Relaxed structures from a DFT study of an O vacancy near the interface of amorphous Al2O3 on amorphous InGa3Zn2O8

They can include metastable forms and reference structures, such as a clean host or a free molecule. Learned potentials proposed many of the starting structures, and made any amorphous part.

A reaction's end (Al52Ga30H2In10O157Zn20, charge +2), relaxed in r2SCAN:
271
Lattice="11 0 0 0 11 0 0 0 25.3497" pbc="T T T"
Ga 8.386 3.786 0.143
O 7.825 9.341 0.25
O 0.306 9.847 0.279
In 2.543 3.845 0.366
Zn 7.512 0.315 0.703
Zn 3.625 0.643 0.714
O 5.592 7.125 0.735
Ga 9.578 9.066 0.885
Ga 5.645 5.208 0.963
O 8.923 5.345 1.131
Ga 3.46 7.273 1.062
O 5.82 3.195 1.206
In 10.948 6.147 1.218
O 1.524 7.653 1.233
O 3.72 5.332 1.351
O 9.098 2.676 1.465
Zn 0.045 2.831 1.623
O 0.44 0.945 1.709
O 3.008 2.303 1.721
O 3.315 10.079 1.798
Zn 1.469 9.618 1.89
O 8.981 10.504 2.118
O 6.308 0.425 2.254
O 9.833 7.761 2.29
O 0.715 4.468 2.369
Zn 8.267 6.396 2.643
Ga 6.066 2.175 2.675
O 5.972 5.449 2.878
O 3.928 7.737 2.853
Ga 10.327 0.338 3.045
Zn 8.859 3.621 3.049
O 7.233 7.928 3.157
Zn 4.237 4.629 3.288
In 7.263 9.959 3.435
Ga 2.798 2.007 3.5
Ga 5.609 7.212 3.47
Ga 3.852 9.868 3.525
O 0.371 9.793 3.577
O 7.357 2.615 3.937
O 4.626 2.677 3.871
Ga 10.611 8.08 3.947
O 0.877 6.753 3.978
Ga 1.101 4.864 4.123
O 9.014 5.199 4.063
O 2.872 0.363 4.204
O 10.019 1.761 4.188
Zn 2.721 7.167 4.386
O 5.423 9.739 4.445
O 1.678 2.948 4.606
O 3.017 5.216 4.682
O 8.544 10.643 4.95
Ga 8.307 1.485 5.119
O 2.945 8.927 5.096
Zn 1.554 10.334 5.117
O 5.173 7.239 5.296
Ga 5.474 2.616 5.556
O 9.893 8.008 5.617
Zn 10.872 2.692 5.745
In 8.13 4.649 5.807
O 6.115 4.291 5.885
O 0.402 4.689 5.885
O 6.613 1.248 6.053
Ga 4.607 8.872 6.067
Zn 4.902 5.72 6.315
O 8.924 2.742 6.42
In 2.375 3.936 6.527
Zn 10.605 6.378 6.549
O 0.44 10.354 6.635
In 8.993 9.575 6.711
O 4.047 2.618 6.76
O 4.475 10.521 7.013
O 6.961 9.217 7.287
Ga 6.258 10.916 7.313
O 1.01 2.455 7.445
O 8.87 5.766 7.368
O 1.181 7.115 7.452
O 3.534 5.292 7.697
Ga 0.732 8.826 7.723
Zn 1.496 0.564 7.757
H 7.118 5.806 7.904
O 4.174 8.145 7.905
O 6.165 6.012 8.015
O 8.799 0.289 8.086
Ga 4.431 1.992 8.437
In 8.056 2.255 8.426
O 10.017 8.885 8.472
O 6.096 1.231 8.676
H 7.245 3.825 8.742
Zn 2.7 6.964 8.72
Ga 3.817 9.918 8.73
O 1.949 9.672 8.782
O 3.135 0.839 8.934
Ga 4.859 5.05 9.014
In 6.076 7.998 9.009
Zn 9.178 5.14 9.122
Ga 0.423 2.755 9.214
O 9.7 3.301 9.481
O 0.21 0.922 9.708
O 4.509 3.381 9.695
O 1.651 3.989 9.833
O 5.401 9.836 9.76
Ga 9.549 10.99 9.791
O 7.762 7.347 9.989
Ga 9.469 7.984 9.979
O 4.659 6.494 10.094
O 10.125 6.306 10.308
Zn 1.847 0.099 10.381
O 8.204 1.123 10.538
Zn 6.297 0.376 10.576
O 1.962 7.043 10.601
Ga 3.055 3.343 10.905
O 9.779 9.549 11.005
In 0.757 5.438 11.239
O 2.954 9.829 11.245
O 2.425 1.746 11.524
In 9.184 2.628 11.716
Zn 7.827 6.336 11.749
Ga 4.41 6.416 11.917
Ga 2.149 8.352 11.913
O 5.283 1.105 12.058
O 10.994 3.603 12.064
O 8.174 4.481 12.096
O 3.514 4.703 12.076
O 6.079 6.955 12.428
Zn 3.695 0.138 12.5
O 10.293 1.062 12.809
Ga 1.075 1.502 12.831
O 8.503 7.885 12.936
Ga 9.849 9.164 12.877
O 3.44 7.545 13.017
O 0.607 8.374 13.015
O 0.687 5.69 13.323
Ga 6.183 1.894 13.423
O 1.992 0.015 13.487
O 8.032 2.133 13.606
O 5.992 3.712 13.649
Ga 6.76 8.286 13.57
Zn 4.108 4.122 13.802
Al 7.829 4.129 13.813
O 6.566 10.084 13.775
Al 0.178 4.096 13.872
O 1.391 2.796 14.025
Al 0.721 7.113 14.309
O 9.719 10.057 14.47
Ga 9.44 0.965 14.598
O 9.535 4.04 14.57
O 7.511 5.646 14.771
Al 3.754 7.548 14.875
O 4.213 5.739 14.994
O 5.525 1.394 15.125
O 5.784 7.647 15.099
O 3.425 9.347 15.114
Al 2.049 10.488 15.151
O 2.107 6.86 15.312
Al 6.487 10.875 15.326
O 10.347 7.313 15.351
O 3.318 3.457 15.525
Al 5.892 5.818 15.616
Al 8.786 6.522 15.736
Al 1.515 2.531 15.815
O 0.848 4.321 15.826
O 8.078 0.405 15.917
O 10.572 1.932 15.861
Al 2.546 5.168 15.855
O 2.339 0.974 16.039
Al 9.982 9.025 15.986
O 0.726 9.67 16.039
O 8.288 8.25 16.078
Al 4.823 2.725 16.185
Al 9.849 3.585 16.371
O 5.859 4.155 16.467
O 5.785 9.832 16.535
Al 6.633 8.24 16.747
Al 4.122 9.393 16.763
O 9.049 5.202 16.922
O 8.157 2.893 16.95
O 4.105 7.669 17.006
O 6.751 6.395 17.17
Al 7.378 4.444 17.358
Al 8.049 1.236 17.487
O 2.657 5.319 17.6
O 4.392 1.968 17.674
O 2.965 10.225 17.669
O 1.633 2.594 17.761
Al 1.215 9.645 17.774
Al 2.767 1.051 17.921
Al 2.942 6.992 18.15
O 10.268 9.142 18.09
O 10.414 3.49 18.184
O 1.486 7.981 18.244
O 6.625 0.638 18.339
Al 1.299 4.353 18.358
O 9.452 0.839 18.492
Al 0.015 1.826 18.544
O 6.947 8.559 18.47
O 0.99 0.236 18.583
O 0.227 5.744 18.601
Al 9.565 5.071 18.947
Al 7.349 6.855 18.933
Al 10.849 7.451 18.962
O 7.607 4.795 19.08
O 9.096 6.88 19.081
Al 5.225 1.574 19.217
Al 9.549 10.265 19.348
Al 6.479 10.085 19.384
O 3.487 0.96 19.682
O 4.832 9.362 19.665
O 3.559 6.813 19.774
O 6.058 2.924 20.129
O 2.014 4.243 20.061
O 6.063 6.455 20.093
O 8.057 10.084 20.241
O 0.576 1.909 20.258
Al 1.092 0.159 20.481
Al 6.25 4.711 20.509
O 5.808 0.472 20.631
Al 5.008 7.84 20.649
O 2.213 9.75 20.602
O 9.89 4.693 20.669
O 0.28 7.505 20.686
Al 3.889 10.491 20.678
Al 3.05 5.504 20.818
O 10.546 10.324 20.773
Al 1.44 3.031 21.238
O 4.477 4.612 21.393
Al 6.662 1.827 21.47
Al 0.148 5.822 21.532
Al 1.835 8.145 21.528
O 6.345 8.567 21.657
O 1.903 6.25 21.924
O 3.689 8.179 21.904
Al 7.712 9.551 21.9
O 8.346 2.312 21.956
O 7.292 4.863 22.018
Al 8.969 4.176 22.115
O 1.111 0.395 22.292
O 2.799 2.435 22.266
O 0.558 3.997 22.378
O 4.029 10.917 22.494
Al 10.738 10.149 22.587
Al 4.237 3.392 22.65
O 9.207 9.032 22.725
O 5.718 2.445 22.848
O 9.889 6.003 22.781
O 7.21 0.06 22.885
Al 2.596 0.803 23.048
O 0.935 8.809 23.052
Al 8.543 1.32 23.445
Al 6.671 5.746 23.427
O 5.094 6.359 23.472
Al 9.332 7.444 23.54
Al 4.285 7.871 23.501
Al 5.477 10.771 23.542
O 10.048 0.447 23.89
O 9.372 3.704 23.893
Al 0.127 3.955 24.038
O 7.666 7.085 24.06
O 5.427 9.116 24.187
O 4.137 3.495 24.423
O 2.211 0.511 24.714
O 2.971 7.92 24.688
O 7.589 1.912 24.842
Al 5.778 2.584 24.753
O 6.722 4.541 24.798
Al 1.15 8.334 24.785
O 5.208 0.844 24.935
O 0.651 2.575 25.034
O 0.997 5.139 25.015
O 10.347 7.662 24.992
Al 6.632 8.156 25.064
Al 0.486 0.707 25.193

A reaction's end (Al52Ga30H2In10O157Zn20, charge +2), relaxed in r2SCAN:
271
Lattice="11 0 0 0 11 0 0 0 25.3497" pbc="T T T"
Ga 8.412 3.793 0.149
O 7.854 9.324 0.275
O 0.349 9.851 0.289
In 2.57 3.841 0.392
Zn 7.515 0.299 0.657
Zn 3.659 0.6 0.712
O 5.622 7.123 0.738
Ga 9.624 9.055 0.885
Ga 5.671 5.201 0.975
O 8.98 5.367 1.063
Ga 3.513 7.285 1.088
O 5.864 3.169 1.214
In 10.994 6.145 1.178
O 1.567 7.647 1.228
O 3.761 5.329 1.36
O 9.098 2.67 1.472
Zn 0.038 2.846 1.611
O 0.471 0.965 1.72
O 3.077 2.273 1.711
O 3.389 9.997 1.759
Zn 1.528 9.606 1.891
O 9.045 10.49 2.118
O 6.333 0.367 2.214
O 0.791 4.467 2.313
O 9.89 7.747 2.286
Zn 8.335 6.321 2.632
Ga 6.055 2.106 2.663
O 6.026 5.415 2.885
O 4.002 7.704 2.901
Ga 10.386 0.322 3.055
Zn 8.844 3.438 3.143
O 7.323 7.846 3.225
Zn 4.303 4.598 3.309
In 7.34 9.902 3.364
Ga 2.852 1.972 3.491
Ga 5.68 7.162 3.542
Ga 3.927 9.773 3.499
O 0.451 9.801 3.58
O 4.669 2.645 3.893
Ga 10.705 8.081 3.919
O 7.309 2.458 4.004
O 9.047 5.083 4.025
O 0.982 6.777 3.975
O 2.97 0.308 4.136
Ga 1.166 4.881 4.059
O 9.987 1.737 4.196
O 5.524 9.668 4.391
Zn 2.827 7.142 4.528
O 1.704 2.9 4.568
O 3.036 5.178 4.638
O 8.56 10.56 4.96
O 3.091 8.921 5.148
Zn 1.691 10.311 5.124
Ga 8.312 1.383 5.195
O 5.237 7.152 5.374
Ga 5.581 2.55 5.566
O 10.006 8.002 5.6
Zn 10.935 2.704 5.669
O 0.464 4.692 5.807
In 8.227 4.7 5.843
O 6.245 4.219 5.949
Ga 4.848 8.903 6.073
O 6.708 1.226 6.273
O 8.973 2.712 6.448
In 2.447 3.99 6.469
Zn 10.746 6.36 6.548
Zn 5.221 5.711 6.566
In 8.824 9.335 6.648
O 0.524 10.447 6.595
O 4.078 2.634 6.706
O 4.584 10.572 7.003
O 6.797 9.021 7.143
O 9.031 5.856 7.282
O 0.98 2.559 7.425
O 1.242 7.207 7.412
Ga 6.345 10.837 7.642
Zn 1.473 0.686 7.718
O 3.57 5.344 7.676
Ga 0.729 8.909 7.654
O 4.192 8.16 7.924
O 8.441 0.052 8.102
In 8.07 2.15 8.308
Ga 4.376 2.042 8.401
O 6.356 5.634 8.408
O 10.009 8.956 8.445
Ga 3.799 9.95 8.627
Zn 2.669 7.015 8.748
O 6.106 1.503 8.778
O 1.941 9.657 8.796
O 3.119 0.832 8.871
Zn 8.397 5.59 9.039
In 6.006 7.874 8.992
Ga 0.164 2.877 9.096
Ga 4.757 5.051 9.116
O 9.388 3.392 9.37
O 0.072 0.969 9.548
O 5.579 9.991 9.486
O 4.233 3.392 9.678
Ga 9.491 10.924 9.736
O 1.42 4.037 9.818
O 7.745 7.478 9.967
Ga 9.518 8.017 9.965
O 4.457 6.569 10.116
Zn 1.785 0.11 10.288
O 9.87 6.265 10.295
H 6.38 3.354 10.409
O 8.206 1.087 10.518
Zn 6.284 0.46 10.61
O 1.735 7.099 10.569
H 6.81 3.789 10.85
Ga 2.816 3.378 10.892
O 9.82 9.553 11.002
In 0.536 5.474 11.191
O 2.936 9.841 11.206
O 2.285 1.722 11.46
In 9.117 2.622 11.688
Zn 7.897 6.389 11.795
Ga 2.102 8.364 11.876
O 10.913 3.583 12.049
Ga 4.378 6.408 11.951
O 5.226 1.111 12.071
O 8.177 4.522 12.137
O 3.451 4.692 12.061
O 6.07 6.973 12.377
Zn 3.627 0.149 12.472
O 10.229 1.033 12.803
Ga 1.004 1.475 12.823
O 8.482 7.933 12.938
Ga 9.845 9.201 12.888
O 3.397 7.56 12.998
O 0.583 8.394 13.024
O 0.586 5.694 13.287
Ga 6.136 1.905 13.431
O 1.949 0.007 13.477
O 7.987 2.139 13.582
O 5.96 3.726 13.643
Ga 6.726 8.302 13.56
Zn 4.065 4.111 13.777
Al 7.804 4.13 13.83
O 6.54 10.1 13.767
Al 0.132 4.088 13.855
O 1.356 2.788 13.992
Al 0.682 7.106 14.287
O 9.701 10.063 14.493
Ga 9.41 0.967 14.602
O 9.502 4.018 14.581
O 7.493 5.655 14.772
Al 3.718 7.548 14.862
O 4.194 5.741 14.966
O 5.495 1.401 15.13
O 5.766 7.65 15.084
O 3.406 9.347 15.102
Al 2.029 10.485 15.143
O 2.075 6.844 15.277
Al 6.46 10.882 15.324
O 10.326 7.311 15.353
O 3.294 3.456 15.507
Al 5.869 5.824 15.608
Al 8.764 6.528 15.748
Al 1.492 2.528 15.793
O 0.827 4.318 15.795
Al 2.519 5.164 15.837
O 8.047 0.424 15.91
O 10.555 1.928 15.855
O 2.324 0.975 16.024
Al 9.974 9.02 15.997
O 0.717 9.664 16.039
O 8.274 8.256 16.085
Al 4.798 2.735 16.185
Al 9.83 3.581 16.373
O 5.838 4.162 16.462
O 5.769 9.829 16.528
Al 6.622 8.244 16.748
Al 4.106 9.389 16.751
O 9.034 5.202 16.922
O 8.137 2.896 16.955
O 4.079 7.662 16.983
O 6.735 6.399 17.165
Al 7.36 4.448 17.359
Al 8.033 1.238 17.491
O 2.641 5.316 17.58
O 4.378 1.977 17.675
O 1.621 2.595 17.746
O 2.957 10.227 17.659
Al 1.21 9.643 17.771
Al 2.757 1.053 17.913
Al 2.933 6.984 18.143
O 10.264 9.142 18.088
O 10.403 3.489 18.179
O 1.481 7.978 18.241
O 6.611 0.632 18.337
Al 1.296 4.349 18.36
O 9.447 0.841 18.483
Al 0.009 1.827 18.54
O 6.936 8.557 18.471
O 0.984 0.236 18.577
O 0.224 5.741 18.599
Al 9.559 5.071 18.944
Al 7.344 6.856 18.935
Al 10.846 7.448 18.964
O 7.599 4.8 19.078
O 9.092 6.881 19.075
Al 5.218 1.574 19.218
Al 9.555 10.272 19.346
Al 6.475 10.081 19.394
O 3.478 0.957 19.68
O 4.823 9.36 19.655
O 3.563 6.804 19.76
O 6.063 2.919 20.127
O 2.027 4.237 20.052
O 6.065 6.454 20.101
O 0.583 1.911 20.249
O 8.064 10.091 20.233
Al 1.102 0.16 20.476
Al 6.253 4.708 20.517
O 5.804 0.47 20.629
Al 5.011 7.841 20.643
O 2.215 9.743 20.595
O 9.89 4.697 20.664
O 0.28 7.503 20.687
Al 3.889 10.487 20.675
Al 3.061 5.5 20.814
O 10.553 10.331 20.772
Al 1.457 3.024 21.232
O 4.485 4.609 21.394
Al 6.673 1.82 21.468
Al 0.155 5.816 21.529
Al 1.844 8.141 21.526
O 6.353 8.588 21.631
O 8.361 2.31 21.941
O 1.91 6.247 21.913
O 3.7 8.169 21.9
Al 7.731 9.553 21.894
O 7.305 4.856 22.021
Al 8.982 4.167 22.113
O 1.129 0.401 22.285
O 2.815 2.437 22.267
O 0.563 3.988 22.361
O 4.038 10.909 22.49
Al 10.756 10.152 22.587
Al 4.252 3.394 22.661
O 9.224 9.03 22.72
O 5.733 2.444 22.846
O 9.905 5.993 22.788
O 7.231 0.065 22.872
Al 2.612 0.804 23.049
O 0.96 8.815 23.05
Al 8.575 1.335 23.438
Al 6.694 5.741 23.433
O 5.119 6.356 23.462
Al 9.357 7.442 23.537
Al 4.309 7.867 23.497
Al 5.497 10.765 23.525
O 10.07 0.442 23.891
O 9.392 3.677 23.887
Al 0.151 3.945 24.028
O 7.688 7.086 24.051
O 5.464 9.111 24.173
O 4.159 3.488 24.433
O 2.236 0.509 24.714
O 3.01 7.923 24.692
O 7.611 1.908 24.832
Al 5.799 2.576 24.756
O 6.743 4.54 24.808
Al 1.196 8.343 24.783
O 5.237 0.83 24.924
O 0.667 2.57 25.035
O 1.041 5.13 24.981
O 10.385 7.675 24.978
Al 6.658 8.15 25.064
Al 0.515 0.707 25.204

A reaction's end (Al52Ga30H2In10O157Zn20, charge +2), relaxed in r2SCAN:
271
Lattice="11 0 0 0 11 0 0 0 25.3497" pbc="T T T"
Ga 8.374 3.786 0.147
O 7.822 9.335 0.245
O 0.298 9.843 0.279
In 2.534 3.844 0.368
Zn 7.497 0.303 0.697
Zn 3.617 0.627 0.706
O 5.587 7.131 0.726
Ga 9.571 9.063 0.888
Ga 5.643 5.217 0.955
O 8.908 5.35 1.128
Ga 3.46 7.281 1.069
O 5.826 3.195 1.2
In 10.934 6.146 1.208
O 1.518 7.644 1.229
O 3.721 5.336 1.339
O 9.071 2.686 1.485
Zn 0.017 2.827 1.63
O 0.427 0.944 1.707
O 3.027 2.294 1.706
O 3.305 10.05 1.772
Zn 1.456 9.6 1.893
O 8.966 10.505 2.113
O 6.287 0.403 2.245
O 0.714 4.467 2.343
O 9.821 7.757 2.293
Zn 8.251 6.394 2.645
Ga 6.053 2.156 2.656
O 5.979 5.456 2.87
O 3.931 7.736 2.864
Ga 10.315 0.333 3.042
Zn 8.813 3.633 3.066
O 7.229 7.921 3.2
Zn 4.245 4.63 3.266
In 7.258 9.958 3.443
Ga 2.82 2.001 3.485
Ga 5.603 7.203 3.508
Ga 3.849 9.841 3.498
O 0.346 9.78 3.567
O 7.332 2.586 3.936
O 4.64 2.692 3.867
O 0.878 6.764 3.986
Ga 10.589 8.063 3.962
Ga 1.103 4.87 4.089
O 9.019 5.208 4.07
O 2.877 0.348 4.168
O 10.028 1.764 4.181
Zn 2.731 7.157 4.432
O 5.412 9.735 4.441
O 1.691 2.931 4.574
O 2.997 5.207 4.617
O 8.564 10.638 4.942
Ga 8.332 1.484 5.114
O 2.931 8.939 5.088
Zn 1.54 10.338 5.074
O 5.122 7.235 5.326
Ga 5.576 2.674 5.515
O 9.881 7.98 5.644
Zn 10.924 2.688 5.728
O 6.238 4.333 5.889
O 0.451 4.68 5.859
In 8.248 4.72 5.886
O 6.651 1.263 6.055
Ga 4.584 8.908 6.06
O 8.954 2.738 6.411
In 2.463 3.971 6.441
Zn 5.112 5.774 6.473
Zn 10.732 6.382 6.581
O 0.432 10.388 6.601
O 4.144 2.681 6.733
In 9.002 9.584 6.718
O 4.471 10.574 7
O 6.954 9.251 7.26
Ga 6.257 10.953 7.31
O 1.145 2.441 7.391
O 1.274 7.201 7.4
O 9.214 5.537 7.497
Zn 1.636 0.575 7.639
O 3.524 5.335 7.672
Ga 0.752 8.88 7.702
O 4.138 8.211 7.897
O 8.829 0.296 8.1
O 6.191 5.96 8.186
Ga 4.473 2.084 8.428
In 8.113 2.297 8.405
H 9.814 4.242 8.488
O 10.052 8.869 8.475
O 6.146 1.314 8.659
O 1.95 9.802 8.723
Ga 3.829 9.989 8.73
Zn 2.687 6.983 8.751
O 3.195 0.915 8.946
H 7.41 3.912 8.956
Zn 8.017 5.692 8.972
In 6.003 8.027 8.955
Ga 0.571 2.758 9.149
O 9.886 3.466 9.113
Ga 4.78 5.133 9.058
O 4.513 3.438 9.717
O 5.429 9.905 9.722
Ga 9.584 0.042 9.796
O 0.207 1.02 9.78
O 1.678 4.036 9.871
O 7.734 7.451 9.89
Ga 9.501 8.016 10.005
O 4.464 6.598 10.118
Zn 1.861 0.151 10.353
Zn 6.304 0.457 10.537
O 8.258 1.246 10.492
O 9.818 6.31 10.546
O 1.724 7.109 10.537
Ga 3.069 3.382 10.943
O 9.762 9.604 11.011
In 0.572 5.445 11.168
O 2.933 9.82 11.201
O 2.447 1.765 11.537
In 9.159 2.589 11.84
Zn 8.053 6.319 11.827
Ga 2.13 8.33 11.877
O 10.957 3.573 12.038
Ga 4.481 6.42 11.95
O 5.3 1.091 12.057
O 8.129 4.417 12.149
O 3.589 4.715 12.104
O 6.176 6.931 12.38
Zn 3.702 0.112 12.464
Ga 1.086 1.485 12.829
O 10.303 1.023 12.855
Ga 9.877 9.204 12.889
O 3.457 7.558 12.986
O 8.537 7.916 12.957
O 0.616 8.394 13.028
O 0.635 5.685 13.279
O 2.014 0.005 13.477
Ga 6.171 1.851 13.455
Ga 6.777 8.276 13.561
O 8.021 2.075 13.665
O 5.987 3.664 13.72
Zn 4.111 4.106 13.823
O 6.573 10.074 13.788
Al 0.167 4.093 13.862
Al 7.8 4.101 13.866
O 1.375 2.792 14.017
Al 0.703 7.097 14.285
O 9.719 10.045 14.505
O 9.527 4.007 14.575
Ga 9.446 0.938 14.652
O 7.509 5.635 14.791
Al 3.747 7.542 14.857
O 4.214 5.736 14.994
O 5.789 7.637 15.086
O 3.429 9.335 15.112
Al 2.055 10.476 15.145
O 5.512 1.361 15.153
O 2.1 6.841 15.271
Al 6.49 10.853 15.346
O 10.35 7.294 15.359
O 3.311 3.448 15.531
Al 5.885 5.817 15.633
Al 1.513 2.526 15.812
O 0.84 4.319 15.81
Al 2.537 5.163 15.85
Al 8.786 6.514 15.753
O 10.576 1.92 15.89
O 8.075 0.381 15.951
O 2.333 0.966 16.033
Al 9.992 9.004 16.007
O 0.736 9.656 16.04
O 8.293 8.236 16.093
Al 4.82 2.716 16.193
Al 9.848 3.575 16.38
O 5.848 4.152 16.488
O 5.784 9.81 16.547
Al 6.638 8.23 16.756
Al 4.12 9.375 16.764
O 9.045 5.19 16.929
O 8.15 2.883 16.954
O 4.096 7.651 17.001
O 6.746 6.391 17.18
Al 7.373 4.434 17.369
Al 8.038 1.229 17.508
O 2.646 5.314 17.594
O 4.383 1.965 17.682
O 2.968 10.219 17.666
O 1.631 2.591 17.757
Al 1.222 9.638 17.773
Al 2.763 1.044 17.919
O 10.266 9.134 18.085
O 10.412 3.484 18.188
Al 2.939 6.981 18.152
O 1.485 7.973 18.245
O 6.612 0.629 18.349
Al 1.297 4.345 18.364
O 9.449 0.835 18.5
Al 0.012 1.818 18.537
O 6.946 8.55 18.482
O 0.989 0.23 18.576
O 0.225 5.737 18.602
Al 7.347 6.848 18.945
Al 9.563 5.064 18.952
Al 10.848 7.443 18.964
O 7.604 4.788 19.088
O 9.094 6.873 19.083
Al 5.214 1.565 19.225
Al 9.546 10.258 19.348
Al 6.471 10.074 19.395
O 3.476 0.95 19.685
O 4.822 9.352 19.661
O 3.556 6.801 19.775
O 6.055 2.913 20.132
O 2.01 4.237 20.064
O 6.058 6.445 20.099
O 8.056 10.087 20.242
O 0.574 1.903 20.251
Al 1.09 0.153 20.477
Al 6.244 4.701 20.514
O 5.797 0.461 20.637
Al 5.003 7.833 20.649
O 2.205 9.74 20.598
O 9.887 4.687 20.671
O 0.277 7.496 20.688
Al 3.881 10.479 20.68
Al 3.047 5.497 20.823
O 10.546 10.314 20.768
Al 1.432 3.023 21.238
O 4.473 4.602 21.394
Al 6.659 1.815 21.474
Al 0.145 5.815 21.537
Al 1.83 8.14 21.53
O 6.345 8.57 21.642
O 1.9 6.244 21.927
O 3.684 8.176 21.902
Al 7.711 9.551 21.9
O 8.343 2.308 21.956
O 7.288 4.856 22.018
Al 8.965 4.17 22.117
O 1.106 0.392 22.285
O 2.792 2.43 22.265
O 0.549 3.987 22.378
O 4.019 10.911 22.494
Al 10.735 10.146 22.585
Al 4.231 3.384 22.652
O 9.204 9.03 22.723
O 5.712 2.437 22.848
O 9.885 5.998 22.783
O 7.207 0.061 22.881
Al 2.588 0.799 23.047
O 0.931 8.805 23.052
Al 8.543 1.322 23.447
Al 6.666 5.745 23.422
O 5.09 6.359 23.46
Al 9.329 7.441 23.537
Al 4.278 7.869 23.501
Al 5.472 10.771 23.536
O 10.045 0.445 23.888
O 9.364 3.698 23.897
Al 0.119 3.95 24.04
O 7.661 7.085 24.05
O 5.426 9.115 24.175
O 4.13 3.49 24.422
O 2.2 0.507 24.71
O 2.968 7.921 24.689
O 7.585 1.907 24.844
Al 5.771 2.58 24.753
O 6.715 4.543 24.793
Al 1.147 8.331 24.785
O 5.204 0.838 24.933
O 0.64 2.572 25.04
O 0.991 5.139 25.005
O 10.341 7.66 24.99
Al 6.628 8.155 25.055
Al 0.479 0.704 25.197
